Computed properties of AgBi2PSe2 (I-4m2)

AgBi2PSe2 was modelled from AgIn2PSe2 (I-4m2; itself a constructed crystal) by replacing In by Bi.

Method
r2SCAN: meta-GGA DFT (VASP), gave the structure
PBEsol: plane-wave DFT (VASP), relaxed for itself
TASK: meta-GGA DFT (VASP), at the r2SCAN geometry

Computing times, on virtual CPUs of a shared AMD EPYC server
Method | k-points | One run
r2SCAN (VASP) | 9×9×9 | not given
r2SCAN (GPAW) | 9×9×9 | 18 min on 8 CPUs
PBEsol (VASP) | 9×9×9 | not given
r2SCAN+rVV10 (VASP) | 9×9×9 | not given
TASK (VASP) | 9×9×9 | not given
sX-LDA (VASP) | 5×5×5 | not given
One run is the wall time to compute the 6-atom cell from scratch, at fixed geometry with those k-points, plus any analysis of its bands, orbitals and charges, which differs between methods.

A machine-learned potential finds that this structure, once disturbed, distorts and gains at least 123 meV per atom. Spin-orbit coupling is left out of the properties listed below, though the crystal holds Bi. The formation energy's elemental references include orthorhombic P. TASK is a meta-GGA for band gaps, whose exchange depends strongly on the kinetic energy density, with LDA correlation. The density of states is a broadened average over interpolated bands, and can be 20% or more from the value at the Fermi level itself.

Structure
The crystal is tetragonal, I-4m2 (No. 119), with a = 4.590 Å, c = 18.542 Å. Its sites are P 2c (0, 1/2, 1/4); Se 4f (1/2, 0, 0.0718); Ag 2a (0, 0, 0); Bi 4e (0, 0, 0.3385).

Stability
In r2SCAN it is unstable against its elements.

Properties
Property | r2SCAN | PBEsol | TASK
Band gap (eV) | 0.00 | 0.00 | 0.32
Formation energy (eV/atom) | 0.027 | 0.079 | n/a
Volume per atom (Å³) | 32.55 | 31.26 | n/a
Density of states at E_F (states/eV per atom) | 0.24 | 0.32 | n/a

It has no band gap in r2SCAN. Local-orbital vdW-DF-cx in the program SIESTA has no result, as its cell changes shape by over a third as it relaxes. The machine-learned potential PET-OMat-S has no result, as it relaxes the crystal to another structure.